Relaxed structures: P63mc ZnO(10-10) on Pmc21 AlGaN2(110) [wurtzite (10-10)]

2 cells of ZnO(10-10) on 1 of AlGaN2(110), with [0001] along [001]; the film is strained by −2.2% and −2.9% in the plane and +3.0% along its normal. The learned potential PET-MAD placed the film on the substrate, for up to three pairs of terminations. DFT then relaxed up to 6 Å on each side of the interface, with the rest of the substrate held and the rest of the film rigid, and the same atoms of each slab alone.

The interface (14 Al, 14 Ga, 28 N, 32 O and 32 Zn atoms), relaxed in r2SCAN+rVV10:
120
Lattice="5.0877 0 0 0 6.2776 0 0 0 53.76" pbc="T T F"
N 0.664 0.733 6.799
N 0.598 3.94 6.797
Al 2.41 0.768 7.021
Ga 2.391 3.917 7.021
Ga 0.029 2.321 7.573
Al 0.021 5.492 7.58
N 3.219 5.51 7.612
N 3.162 2.312 7.673
N 0.655 2.307 9.494
Al 2.534 2.336 9.514
N 0.578 5.511 9.453
Ga 2.524 5.49 9.513
Al 0.013 0.778 10.364
N 3.203 0.804 10.355
Ga 0.016 3.901 10.367
N 3.137 3.882 10.391
N 0.58 0.807 12.17
Ga 2.542 0.782 12.184
N 0.655 3.876 12.21
Al 2.544 3.909 12.191
Al 0 2.348 13.093
N 3.199 2.38 13.075
N 3.124 5.449 13.115
Ga 5.086 5.475 13.1
N 0.58 2.379 14.89
Ga 2.542 2.354 14.904
N 0.655 5.448 14.93
Al 2.544 5.481 14.911
N 3.124 0.744 15.835
Ga 5.086 0.769 15.82
Al 0 3.92 15.813
N 3.199 3.952 15.794
N 0.655 0.743 17.65
Al 2.544 0.775 17.631
Ga 2.542 3.926 17.624
N 0.58 3.951 17.609
Ga 5.086 2.341 18.54
Al 0 5.492 18.533
N 3.199 5.524 18.514
N 3.124 2.316 18.555
Al 2.544 2.347 20.345
N 0.583 5.52 20.335
Ga 2.543 5.497 20.34
N 0.653 2.32 20.371
N 3.199 0.818 21.219
Al 5.086 0.788 21.248
N 3.126 3.888 21.258
Ga 5.08 3.912 21.258
N 0.59 0.82 23.056
Ga 2.546 0.8 23.051
N 0.656 3.887 23.105
Al 2.546 3.91 23.059
N 3.205 2.39 23.917
N 3.142 5.462 23.907
Ga 5.051 5.49 23.918
Al 5.062 2.355 23.954
O 0.499 2.348 25.694
Zn 2.529 2.359 25.743
O 0.511 5.494 25.761
Zn 2.525 5.488 25.755
O 3.038 0.79 26.821
Zn 5.002 0.79 26.78
O 3.043 3.919 26.832
Zn 5.006 3.915 26.777
O 0.494 0.785 28.638
O 0.494 3.917 28.637
Zn 2.462 0.783 28.668
Zn 2.462 3.92 28.675
O 3.04 2.35 29.686
Zn 5.003 2.352 29.662
O 3.041 5.492 29.685
Zn 5.005 5.49 29.657
Zn 2.456 2.348 31.538
O 0.491 2.352 31.528
O 0.491 5.491 31.528
Zn 2.456 5.487 31.538
Zn 5 0.78 32.544
Zn 5 3.919 32.544
O 3.033 0.781 32.554
O 3.033 3.92 32.554
O 0.491 0.782 34.411
Zn 2.456 0.779 34.421
O 0.491 3.921 34.411
Zn 2.456 3.917 34.421
Zn 5 2.35 35.428
O 3.033 2.35 35.437
O 3.033 5.489 35.437
Zn 5 5.488 35.428
Zn 2.456 2.348 37.304
O 0.491 2.352 37.294
O 0.491 5.491 37.294
Zn 2.456 5.487 37.304
O 3.033 0.781 38.32
Zn 5 0.78 38.311
O 3.033 3.92 38.32
Zn 5 3.919 38.311
O 0.491 0.782 40.178
Zn 2.456 0.779 40.188
O 0.491 3.921 40.178
Zn 2.456 3.917 40.188
Zn 5 2.35 41.194
O 3.033 2.35 41.203
O 3.033 5.489 41.203
Zn 5 5.488 41.194
O 0.506 2.354 43.044
O 0.506 5.493 43.044
Zn 2.475 2.351 43.087
Zn 2.475 5.49 43.087
Zn 4.986 0.784 44.013
Zn 4.986 3.923 44.013
O 3.034 0.783 44.102
O 3.034 3.921 44.102
O 0.504 0.789 45.901
O 0.504 3.928 45.901
Zn 2.449 0.786 46.045
Zn 2.449 3.925 46.045
Zn 4.801 2.358 46.626
Zn 4.801 5.497 46.626
O 3.001 2.355 46.973
O 3.001 5.494 46.973

The strained slab of P63mc ZnO(10-10) alone (32 O and 32 Zn atoms), relaxed in r2SCAN+rVV10:
64
Lattice="5.0877 0 0 0 6.2776 0 0 0 34.56" pbc="T T F"
O 0.474 2.354 6.673
O 0.474 5.493 6.673
Zn 2.274 2.355 7.021
Zn 2.274 5.495 7.02
Zn 5.01 0.785 7.601
Zn 5.01 3.924 7.6
O 3.064 0.787 7.746
O 3.064 3.925 7.745
O 0.506 0.78 9.543
O 0.506 3.918 9.543
Zn 2.458 0.781 9.633
Zn 2.458 3.919 9.633
Zn 5.034 2.349 10.559
O 3.065 2.35 10.602
O 3.065 5.489 10.602
Zn 5.034 5.487 10.559
O 0.506 2.349 12.442
O 0.506 5.488 12.442
Zn 2.471 2.346 12.452
Zn 2.471 5.484 12.452
O 3.048 0.779 13.468
Zn 5.015 0.778 13.459
O 3.048 3.917 13.468
Zn 5.015 3.917 13.459
O 0.506 0.78 15.326
Zn 2.471 0.776 15.336
O 0.506 3.919 15.326
Zn 2.471 3.915 15.336
Zn 5.015 2.347 16.342
Zn 5.015 5.486 16.342
O 3.048 2.348 16.352
O 3.048 5.487 16.352
O 0.506 2.349 18.209
Zn 2.471 2.346 18.219
O 0.506 5.488 18.209
Zn 2.471 5.484 18.219
O 3.048 0.779 19.235
Zn 5.015 0.778 19.225
O 3.048 3.917 19.235
Zn 5.015 3.917 19.225
O 0.506 0.78 21.092
Zn 2.471 0.776 21.102
O 0.506 3.919 21.092
Zn 2.471 3.915 21.102
O 3.048 2.348 22.118
Zn 5.015 2.347 22.108
O 3.048 5.487 22.118
Zn 5.015 5.486 22.108
Zn 2.49 2.349 24.001
O 0.521 2.352 23.958
O 0.521 5.49 23.958
Zn 2.49 5.487 24.001
Zn 5.002 0.782 24.927
Zn 5.002 3.92 24.927
O 3.05 0.78 25.017
O 3.05 3.919 25.017
O 0.519 0.786 26.815
O 0.519 3.925 26.815
Zn 2.465 0.784 26.96
Zn 2.465 3.923 26.96
Zn 4.816 2.356 27.54
Zn 4.816 5.495 27.54
O 3.016 2.353 27.887
O 3.016 5.492 27.887
